Relaxed structures from a DFT study of Zr at the coincidence interface of Cu(111) with β-Si3N4(0001)

They can include metastable forms and reference structures, such as a clean host or a free molecule. Learned potentials proposed many of the starting structures, and made any amorphous part.

A slab (Cu60N32Si24Zr), relaxed in r2SCAN with the first 23 atoms held:
117
Lattice="7.5849 0 0 -3.7924 6.5687 0 0 0 37.65" pbc="T T F"
N 2.398 0.211 15.464
N 6.218 1.977 15.464
Si 0.215 2.674 15.516
N 0.006 4.386 15.549
N 2.779 4.402 15.464
Si -1.581 5.061 15.516
Si 1.384 5.423 15.516
Si 2.376 1.151 16.909
Si 5.415 1.488 16.909
N 1.024 2.183 16.947
N 3.798 2.197 16.91
Si 3.604 3.951 16.909
N -2.411 4.607 16.947
N 1.406 6.37 16.947
Cu 0.073 2.856 18.585
Cu -1.353 5.094 18.585
Cu 1.298 5.21 18.585
Cu 3.698 0.677 18.944
Cu 5.165 2.87 18.944
Cu 2.532 3.043 18.944
Cu 1.276 0.68 18.962
Cu 6.373 0.77 18.962
Cu 3.747 5.14 18.962
Si -1.713 5.124 6.444
N -0.063 4.459 6.483
Si 1.358 5.485 6.524
N 2.072 0.263 6.782
N 6.45 1.84 6.838
Zr 3.7 6.399 6.839
N 2.706 4.471 6.87
Si 0.071 2.921 7.089
Si 2.435 1.182 8.146
N 3.833 2.171 8.081
Si 5.406 1.529 8.17
Si 3.541 3.854 8.177
N -2.513 4.705 8.159
N 1.503 6.38 8.19
N 1.092 2.301 8.291
N 2.382 0.266 9.638
N -0.029 4.417 9.56
Si -1.628 5.119 9.61
Si 1.408 5.416 9.632
N 6.219 1.983 9.668
Si 0.203 2.713 9.744
N 2.775 4.36 9.68
Si 2.423 1.178 11.113
Si 5.385 1.507 11.116
N 3.809 2.201 11.1
Si 3.603 3.917 11.119
N -2.408 4.644 11.094
N 1.414 6.352 11.102
N 1.019 2.198 11.154
N 2.393 0.231 12.561
N 6.212 1.958 12.571
Si 0.201 2.675 12.606
N 0.004 4.388 12.559
N 2.799 4.406 12.572
Si -1.581 5.078 12.565
Si 1.393 5.417 12.573
Si 2.412 1.169 14.024
Si 5.38 1.504 14.025
N 1.013 2.186 14.041
N 3.799 2.199 14.037
Si 3.607 3.917 14.024
N -2.397 4.62 14.023
N 1.405 6.354 14.028
Cu 0.005 4.387 20.653
Cu -1.215 2.215 20.941
Cu 1.266 2.21 20.926
Cu -2.512 4.383 20.926
Cu 2.494 4.415 20.94
Cu -1.267 6.528 20.94
Cu 1.258 6.567 20.927
Cu 0.004 0.008 20.981
Cu 3.797 2.197 20.958
Cu 0.001 1.477 23.006
Cu 2.522 1.46 22.987
Cu 5.066 1.471 22.989
Cu -1.251 3.67 22.96
Cu 1.244 3.669 22.956
Cu 3.783 3.669 22.988
Cu -2.528 5.843 23.007
Cu -0.002 5.831 22.959
Cu 2.52 5.85 23.005
Cu 3.791 0.737 25.037
Cu -0.003 2.936 25.05
Cu 2.515 2.93 25.035
Cu 5.053 2.938 25.036
Cu 1.252 5.12 25.049
Cu 1.254 0.742 25.062
Cu 6.318 0.737 25.062
Cu -1.266 5.116 25.051
Cu 3.789 5.125 25.061
Cu 2.519 0.011 27.103
Cu 5.047 0.011 27.11
Cu 7.574 0.013 27.141
Cu -1.272 2.205 27.1
Cu 1.252 2.206 27.111
Cu 3.781 2.202 27.096
Cu -2.535 4.394 27.112
Cu -0.011 4.392 27.124
Cu 2.516 4.394 27.1
Cu 2.497 1.464 29.137
Cu 5.059 1.466 29.137
Cu 3.776 3.684 29.137
Cu -0.016 1.512 29.185
Cu -1.264 3.674 29.186
Cu 1.234 3.676 29.188
Cu -2.512 5.839 29.184
Cu -0.016 5.836 29.186
Cu 2.482 5.834 29.186
Cu 1.247 0.745 31.134
Cu 6.307 0.742 31.135
Cu 3.778 0.786 31.123
Cu 2.553 2.912 31.123
Cu 5.004 2.912 31.122
Cu 3.781 5.126 31.135

A slab (Cu59N32Si24Zr), relaxed in r2SCAN with the first 23 atoms held:
116
Lattice="7.5849 0 0 -3.7924 6.5687 0 0 0 37.65" pbc="T T F"
N 2.398 0.211 15.464
N 6.218 1.977 15.464
Si 0.215 2.674 15.516
N 0.006 4.386 15.549
N 2.779 4.402 15.464
Si -1.581 5.061 15.516
Si 1.384 5.423 15.516
Si 2.376 1.151 16.909
Si 5.415 1.488 16.909
N 1.024 2.183 16.947
N 3.798 2.197 16.91
Si 3.604 3.951 16.909
N -2.411 4.607 16.947
N 1.406 6.37 16.947
Cu 0.073 2.856 18.585
Cu -1.353 5.094 18.585
Cu 1.298 5.21 18.585
Cu 3.698 0.677 18.944
Cu 5.165 2.87 18.944
Cu 2.532 3.043 18.944
Cu 1.276 0.68 18.962
Cu 6.373 0.77 18.962
Cu 3.747 5.14 18.962
N 0.006 4.386 6.496
N 2.367 0.26 6.712
N 6.191 1.925 6.712
N 2.837 4.405 6.712
Si -0.025 2.71 6.966
Si 1.473 5.197 6.966
Si -1.43 5.251 6.966
Si 2.404 1.184 8.116
Si 5.373 1.495 8.116
Si 3.619 3.911 8.116
N 3.798 2.197 8.156
N 1.031 2.269 8.218
N -2.34 4.557 8.218
N 1.327 6.332 8.218
N 2.35 0.248 9.64
N 6.21 1.916 9.64
N 0.006 4.386 9.644
N 2.835 4.425 9.64
Si 0.184 2.659 9.694
Si -1.579 5.095 9.694
Si 1.413 5.404 9.694
Si 2.412 1.17 11.1
Si 5.38 1.509 11.1
N 1.013 2.193 11.131
N 3.798 2.196 11.111
Si 3.603 3.91 11.1
N -2.397 4.611 11.131
N 1.402 6.355 11.131
N 2.387 0.226 12.563
N 6.211 1.96 12.563
Si 0.203 2.672 12.588
N 0.006 4.386 12.588
N 2.797 4.404 12.563
Si -1.577 5.072 12.588
Si 1.392 5.414 12.588
Si 2.409 1.169 14.017
Si 5.383 1.507 14.017
N 1.01 2.185 14.037
N 3.798 2.196 14.043
Si 3.603 3.913 14.017
N -2.403 4.617 14.037
N 1.41 6.357 14.037
Cu 0.01 4.387 20.655
Cu -1.209 2.216 20.935
Cu 1.273 2.208 20.927
Cu -2.507 4.382 20.927
Cu 2.502 4.414 20.94
Cu -1.262 6.529 20.942
Cu 1.262 6.566 20.923
Cu 0.008 0.008 20.979
Cu 3.799 2.198 20.959
Cu 0.01 1.476 23
Cu 2.529 1.46 22.994
Cu 5.073 1.471 22.983
Cu -1.24 3.666 22.956
Cu 1.259 3.665 22.958
Cu 3.79 3.667 22.995
Cu -2.522 5.843 23.005
Cu 0.008 5.829 22.957
Cu 2.527 5.848 23
Cu 3.8 0.737 25.035
Cu 6.329 0.736 25.043
Cu 0.017 2.933 25.046
Cu 5.062 2.936 25.034
Cu -1.256 5.115 25.037
Cu 1.27 5.113 25.045
Cu 1.261 0.751 25.064
Cu 2.527 2.93 25.061
Cu 3.79 5.121 25.064
Cu 0.01 0.008 27.119
Cu 2.516 0.013 27.08
Cu 5.072 0.009 27.083
Cu -1.252 2.193 27.073
Cu 3.801 2.197 27.111
Cu -2.532 4.404 27.09
Cu 0.027 4.377 27.107
Cu 1.278 2.224 27.184
Cu 2.52 4.375 27.171
Cu 5.1 1.45 29.133
Cu -1.258 3.679 29.074
Cu -0.016 5.839 29.071
Cu 0.005 1.481 29.155
Cu 2.573 1.457 29.176
Cu 3.828 3.629 29.174
Cu -2.505 5.838 29.235
Cu 2.527 5.846 29.153
Zr 1.215 3.699 30.031
Cu 4.017 0.485 31.102
Cu 6.464 0.658 31.149
Cu 5.392 2.865 31.104
Cu 1.346 0.855 31.163
Cu 3.729 4.992 31.162
Cu 3.066 2.619 31.468

A slab (Cu59N32Si24Zr), relaxed in r2SCAN with the first 23 atoms held:
116
Lattice="7.5849 0 0 -3.7924 6.5687 0 0 0 37.65" pbc="T T F"
N 2.398 0.211 15.464
N 6.218 1.977 15.464
Si 0.215 2.674 15.516
N 0.006 4.386 15.549
N 2.779 4.402 15.464
Si -1.581 5.061 15.516
Si 1.384 5.423 15.516
Si 2.376 1.151 16.909
Si 5.415 1.488 16.909
N 1.024 2.183 16.947
N 3.798 2.197 16.91
Si 3.604 3.951 16.909
N -2.411 4.607 16.947
N 1.406 6.37 16.947
Cu 0.073 2.856 18.585
Cu -1.353 5.094 18.585
Cu 1.298 5.21 18.585
Cu 3.698 0.677 18.944
Cu 5.165 2.87 18.944
Cu 2.532 3.043 18.944
Cu 1.276 0.68 18.962
Cu 6.373 0.77 18.962
Cu 3.747 5.14 18.962
Zr 2.852 2.235 5.96
N -0.091 4.382 6.525
Si -1.743 5.141 6.507
N 6.203 1.89 6.643
Si 0.161 2.551 6.585
N 2.494 0.358 6.7
N 2.674 4.224 6.808
Si 1.292 5.124 7.036
N 3.781 2.208 8.043
Si 5.45 1.487 8.061
N 0.997 2.133 8.2
Si 3.638 3.973 8.222
N -2.418 4.716 8.172
N 1.378 6.324 8.225
Si 2.367 1.101 8.273
N 6.175 1.945 9.609
Si 0.183 2.638 9.632
N 0.016 4.363 9.604
Si -1.573 5.053 9.638
N 2.43 0.201 9.707
N 2.808 4.407 9.683
Si 1.392 5.402 9.714
Si 2.406 1.17 11.139
Si 5.378 1.513 11.089
N 0.99 2.164 11.104
N 3.791 2.198 11.078
Si 3.613 3.913 11.13
N -2.388 4.605 11.11
N 1.408 6.359 11.134
N 2.39 0.221 12.577
N 6.201 1.965 12.55
Si 0.199 2.666 12.572
N 0.013 4.383 12.566
N 2.801 4.405 12.572
Si -1.572 5.066 12.578
Si 1.394 5.415 12.595
Si 2.405 1.17 14.03
Si 5.383 1.51 14.019
N 1.005 2.184 14.025
N 3.796 2.196 14.029
Si 3.607 3.913 14.029
N -2.397 4.612 14.028
N 1.411 6.359 14.034
Cu 0.004 4.388 20.652
Cu 5.051 0 20.927
Cu -1.216 2.216 20.942
Cu 1.265 2.212 20.926
Cu -2.511 4.383 20.927
Cu 2.492 4.416 20.942
Cu -1.267 6.528 20.942
Cu 0.004 0.009 20.981
Cu 3.798 2.197 20.956
Cu 0.002 1.48 23.007
Cu 2.522 1.462 22.984
Cu 5.066 1.473 22.99
Cu -1.25 3.671 22.96
Cu 1.243 3.671 22.961
Cu 3.783 3.67 22.985
Cu -2.527 5.845 23.009
Cu 0 5.832 22.96
Cu 2.52 5.851 23.006
Cu 3.791 0.739 25.035
Cu 2.516 2.933 25.035
Cu 5.054 2.941 25.034
Cu 1.257 0.746 25.06
Cu 6.318 0.741 25.06
Cu -0.003 2.94 25.059
Cu -1.263 5.117 25.052
Cu 1.252 5.123 25.058
Cu 3.789 5.124 25.061
Cu -0.009 0.017 27.124
Cu 2.522 0.017 27.102
Cu 5.045 0.019 27.112
Cu 1.257 2.211 27.115
Cu 3.78 2.207 27.091
Cu 6.308 2.208 27.102
Cu -2.536 4.395 27.112
Cu -0.013 4.396 27.14
Cu 2.517 4.394 27.106
Cu 5.045 1.479 29.137
Cu -0.012 1.515 29.167
Cu 2.502 1.5 29.155
Cu -1.266 3.676 29.197
Cu 1.249 3.671 29.191
Cu 3.753 3.672 29.157
Cu -2.503 5.842 29.156
Cu -0.013 5.842 29.192
Cu 2.488 5.837 29.17
Cu 1.253 0.707 31.091
Cu 3.763 0.809 31.095
Cu 6.299 0.754 31.117
Cu 4.974 2.918 31.096
Cu 3.836 5.157 31.092

A slab (Cu59N32Si24Zr), relaxed in r2SCAN with the first 23 atoms held:
116
Lattice="7.5849 0 0 -3.7924 6.5687 0 0 0 37.65" pbc="T T F"
N 2.398 0.211 15.464
N 6.218 1.977 15.464
Si 0.215 2.674 15.516
N 0.006 4.386 15.549
N 2.779 4.402 15.464
Si -1.581 5.061 15.516
Si 1.384 5.423 15.516
Si 2.376 1.151 16.909
Si 5.415 1.488 16.909
N 1.024 2.183 16.947
N 3.798 2.197 16.91
Si 3.604 3.951 16.909
N -2.411 4.607 16.947
N 1.406 6.37 16.947
Cu 0.073 2.856 18.585
Cu -1.353 5.094 18.585
Cu 1.298 5.21 18.585
Cu 3.698 0.677 18.944
Cu 5.165 2.87 18.944
Cu 2.532 3.043 18.944
Cu 1.276 0.68 18.962
Cu 6.373 0.77 18.962
Cu 3.747 5.14 18.962
N 0.006 4.386 6.497
N 2.367 0.26 6.712
N 6.191 1.925 6.712
N 2.837 4.405 6.712
Si -0.025 2.71 6.967
Si 1.473 5.198 6.967
Si -1.431 5.251 6.966
Si 2.403 1.184 8.116
Si 5.373 1.495 8.116
Si 3.619 3.911 8.116
N 3.798 2.197 8.158
N 1.031 2.269 8.218
N -2.34 4.557 8.218
N 1.327 6.332 8.218
N 2.349 0.248 9.64
N 6.21 1.916 9.64
N 0.006 4.386 9.644
N 2.835 4.426 9.64
Si 0.184 2.659 9.695
Si -1.579 5.095 9.695
Si 1.412 5.404 9.695
Si 2.412 1.171 11.101
Si 5.38 1.509 11.101
N 1.013 2.193 11.131
N 3.798 2.197 11.111
Si 3.603 3.911 11.101
N -2.397 4.61 11.132
N 1.401 6.355 11.132
N 2.387 0.226 12.563
N 6.211 1.96 12.563
Si 0.203 2.672 12.588
N 0.006 4.386 12.589
N 2.797 4.405 12.563
Si -1.577 5.072 12.588
Si 1.392 5.414 12.588
Si 2.409 1.169 14.017
Si 5.383 1.507 14.017
N 1.01 2.185 14.037
N 3.798 2.196 14.043
Si 3.603 3.913 14.017
N -2.402 4.616 14.038
N 1.41 6.357 14.038
Cu 0.008 4.385 20.653
Cu -1.211 2.213 20.939
Cu 1.27 2.207 20.926
Cu -2.506 4.381 20.925
Cu 2.499 4.415 20.938
Cu -1.261 6.526 20.937
Cu 1.264 6.568 20.925
Cu 0.006 0.009 20.979
Cu 3.8 2.197 20.96
Cu 0.007 1.474 23.01
Cu 2.529 1.457 22.987
Cu 5.074 1.469 22.993
Cu -1.243 3.665 22.957
Cu 1.255 3.666 22.957
Cu 3.79 3.668 22.986
Cu -2.524 5.844 22.994
Cu 0.009 5.83 22.955
Cu 2.526 5.85 23.008
Cu 3.802 0.737 25.041
Cu 2.529 2.926 25.037
Cu 5.061 2.935 25.041
Cu -1.265 5.12 25.018
Cu 1.261 5.123 25.049
Cu 1.259 0.736 25.06
Cu 6.322 0.739 25.079
Cu 0.002 2.934 25.051
Cu 3.8 5.129 25.057
Cu 2.536 0.01 27.086
Cu 5.059 0.006 27.145
Cu -1.257 2.207 27.133
Cu 1.262 2.19 27.091
Cu 3.806 2.194 27.11
Cu -2.521 4.392 27.093
Cu -0.027 4.408 27.083
Cu 2.538 4.4 27.08
Cu 7.572 0.019 27.161
Cu 1.222 3.687 29.059
Cu 3.801 3.67 29.148
Cu -2.491 5.838 29.128
Cu 2.527 1.468 29.151
Cu 5.095 1.454 29.193
Cu -1.253 3.677 29.217
Cu -0.005 5.838 29.221
Cu 0.021 1.518 29.252
Cu 2.503 5.809 29.255
Cu 1.319 0.638 31.182
Cu 6.36 0.716 31.226
Cu 3.792 0.815 31.202
Cu 5 2.901 31.2
Cu 3.931 5.136 31.183
Zr 2.273 3.092 31.313

A slab (Cu59N32Si24Zr), relaxed in r2SCAN with the first 23 atoms held:
116
Lattice="7.5849 0 0 -3.7924 6.5687 0 0 0 37.65" pbc="T T F"
N 2.398 0.211 15.464
N 6.218 1.977 15.464
Si 0.215 2.674 15.516
N 0.006 4.386 15.549
N 2.779 4.402 15.464
Si -1.581 5.061 15.516
Si 1.384 5.423 15.516
Si 2.376 1.151 16.909
Si 5.415 1.488 16.909
N 1.024 2.183 16.947
N 3.798 2.197 16.91
Si 3.604 3.951 16.909
N -2.411 4.607 16.947
N 1.406 6.37 16.947
Cu 0.073 2.856 18.585
Cu -1.353 5.094 18.585
Cu 1.298 5.21 18.585
Cu 3.698 0.677 18.944
Cu 5.165 2.87 18.944
Cu 2.532 3.043 18.944
Cu 1.276 0.68 18.962
Cu 6.373 0.77 18.962
Cu 3.747 5.14 18.962
N 0.006 4.386 6.497
N 2.367 0.26 6.712
N 6.191 1.925 6.712
N 2.837 4.404 6.712
Si -0.025 2.71 6.967
Si 1.473 5.197 6.967
Si -1.43 5.251 6.967
Si 2.403 1.184 8.116
Si 5.373 1.495 8.116
Si 3.619 3.911 8.116
N 3.798 2.196 8.157
N 1.031 2.269 8.218
N -2.34 4.557 8.218
N 1.327 6.332 8.218
N 2.35 0.248 9.64
N 6.21 1.916 9.64
N 0.006 4.386 9.645
N 2.835 4.425 9.64
Si 0.184 2.659 9.695
Si -1.579 5.095 9.695
Si 1.413 5.404 9.695
Si 2.412 1.17 11.101
Si 5.38 1.509 11.101
N 1.013 2.193 11.131
N 3.798 2.196 11.111
Si 3.603 3.91 11.101
N -2.397 4.61 11.132
N 1.402 6.355 11.131
N 2.387 0.226 12.563
N 6.211 1.96 12.563
Si 0.203 2.672 12.588
N 0.006 4.386 12.589
N 2.797 4.404 12.563
Si -1.577 5.072 12.588
Si 1.392 5.414 12.588
Si 2.409 1.169 14.017
Si 5.383 1.508 14.017
N 1.011 2.185 14.037
N 3.798 2.196 14.043
Si 3.603 3.913 14.017
N -2.403 4.617 14.038
N 1.41 6.357 14.038
Cu 0 4.386 20.653
Cu -1.221 2.212 20.94
Cu 1.259 2.208 20.923
Cu -2.519 4.381 20.928
Cu 2.491 4.413 20.941
Cu -1.27 6.525 20.936
Cu 1.255 6.566 20.928
Cu 0.001 0.006 20.983
Cu 3.795 2.195 20.959
Cu -0.01 1.474 23.005
Cu 2.512 1.457 22.977
Cu 5.059 1.468 22.993
Cu -1.258 3.667 22.956
Cu 1.236 3.667 22.955
Cu 3.776 3.667 22.992
Cu -2.537 5.84 23.006
Cu -0.01 5.829 22.958
Cu 2.514 5.847 23.009
Cu 3.777 0.737 25.029
Cu -0.015 2.936 25.044
Cu 2.505 2.928 25.03
Cu 5.046 2.937 25.037
Cu -1.278 5.115 25.043
Cu 1.232 0.735 25.051
Cu 6.303 0.733 25.075
Cu 1.244 5.12 25.054
Cu 3.774 5.122 25.074
Cu 2.496 0.021 27.076
Cu 5.034 0.004 27.144
Cu -1.27 2.209 27.103
Cu 1.244 2.185 27.084
Cu 3.778 2.2 27.078
Cu -2.535 4.399 27.11
Cu -0.021 4.39 27.114
Cu 2.503 4.391 27.135
Cu 3.747 6.566 27.185
Cu 2.533 1.486 29.139
Cu 5.077 1.517 29.121
Cu 3.834 3.67 29.116
Cu -0.123 5.836 29.149
Cu -0.024 1.487 29.195
Cu 1.176 3.581 29.151
Cu -1.262 3.677 29.218
Cu -2.535 5.847 29.186
Zr 2.391 5.779 29.762
Cu 1.369 0.809 31.141
Cu 3.918 0.769 31.117
Cu 2.609 3.042 31.112
Cu 5.024 2.915 31.158
Cu 6.542 1.057 31.486
Cu 4.184 5.161 31.47

A slab (Cu59N32Si24Zr, net moment 0.2 μB), relaxed in r2SCAN with the first 23 atoms held:
116
Lattice="7.5849 0 0 -3.7924 6.5687 0 0 0 37.65" pbc="T T F"
N 2.398 0.211 15.464
N 6.218 1.977 15.464
Si 0.215 2.674 15.516
N 0.006 4.386 15.549
N 2.779 4.402 15.464
Si -1.581 5.061 15.516
Si 1.384 5.423 15.516
Si 2.376 1.151 16.909
Si 5.415 1.488 16.909
N 1.024 2.183 16.947
N 3.798 2.197 16.91
Si 3.604 3.951 16.909
N -2.411 4.607 16.947
N 1.406 6.37 16.947
Cu 0.073 2.856 18.585
Cu -1.353 5.094 18.585
Cu 1.298 5.21 18.585
Cu 3.698 0.677 18.944
Cu 5.165 2.87 18.944
Cu 2.532 3.043 18.944
Cu 1.276 0.68 18.962
Cu 6.373 0.77 18.962
Cu 3.747 5.14 18.962
Zr 2.854 2.194 5.875
N -0.024 4.388 6.514
Si 0.203 2.527 6.591
N 2.495 0.31 6.736
N 6.217 1.935 6.656
N 2.755 4.239 6.743
Si -1.59 5.167 6.678
Si 1.379 5.134 6.998
N 3.803 2.192 8.023
Si 5.466 1.493 8.061
N 1 2.153 8.223
Si 3.655 3.945 8.193
N -2.386 4.688 8.188
N 1.425 6.317 8.206
Si 2.375 1.135 8.266
N 6.178 1.95 9.617
Si 0.182 2.643 9.644
N 0.027 4.372 9.614
N 2.43 0.213 9.701
N 2.83 4.399 9.658
Si -1.555 5.065 9.665
Si 1.414 5.4 9.7
Si 2.406 1.173 11.14
Si 5.381 1.51 11.091
N 0.994 2.17 11.113
N 3.795 2.195 11.081
Si 3.618 3.909 11.123
N -2.385 4.608 11.115
N 1.422 6.355 11.124
N 2.392 0.222 12.577
N 6.202 1.966 12.553
Si 0.2 2.667 12.577
N 0.014 4.385 12.569
N 2.804 4.404 12.565
Si -1.57 5.068 12.585
Si 1.398 5.414 12.59
Si 2.407 1.17 14.031
Si 5.384 1.509 14.02
N 1.006 2.184 14.027
N 3.797 2.196 14.029
Si 3.606 3.913 14.027
N -2.398 4.613 14.029
N 1.413 6.357 14.031
Cu 0.003 4.391 20.652
Cu 5.05 0.003 20.928
Cu -1.217 2.218 20.942
Cu 1.264 2.215 20.926
Cu -2.512 4.386 20.927
Cu 2.491 4.419 20.941
Cu -1.268 6.531 20.943
Cu 0.004 0.011 20.981
Cu 3.797 2.2 20.956
Cu 0 1.484 23.007
Cu 2.52 1.468 22.984
Cu 5.065 1.478 22.99
Cu -1.251 3.676 22.96
Cu 1.242 3.676 22.96
Cu 3.781 3.675 22.984
Cu -2.529 5.849 23.01
Cu -0.002 5.838 22.961
Cu 2.518 5.856 23.006
Cu 3.788 0.746 25.035
Cu 2.514 2.94 25.034
Cu 5.051 2.949 25.034
Cu 6.316 0.748 25.06
Cu 1.254 0.753 25.061
Cu -0.005 2.947 25.058
Cu -1.265 5.124 25.053
Cu 1.25 5.13 25.058
Cu 3.787 5.131 25.061
Cu -0.012 0.025 27.124
Cu 2.519 0.026 27.102
Cu 5.043 0.028 27.112
Cu -1.28 2.217 27.102
Cu 1.254 2.219 27.115
Cu 3.777 2.216 27.091
Cu -2.538 4.404 27.112
Cu -0.016 4.405 27.14
Cu 2.514 4.403 27.106
Cu 5.042 1.489 29.137
Cu -0.015 1.525 29.167
Cu 2.498 1.509 29.155
Cu -1.269 3.686 29.197
Cu 1.245 3.68 29.191
Cu 3.75 3.682 29.157
Cu 2.485 5.847 29.17
Cu -2.506 5.851 29.157
Cu -0.016 5.852 29.193
Cu 1.249 0.718 31.091
Cu 3.759 0.82 31.095
Cu 6.296 0.764 31.117
Cu 4.971 2.929 31.096
Cu 3.832 5.167 31.092
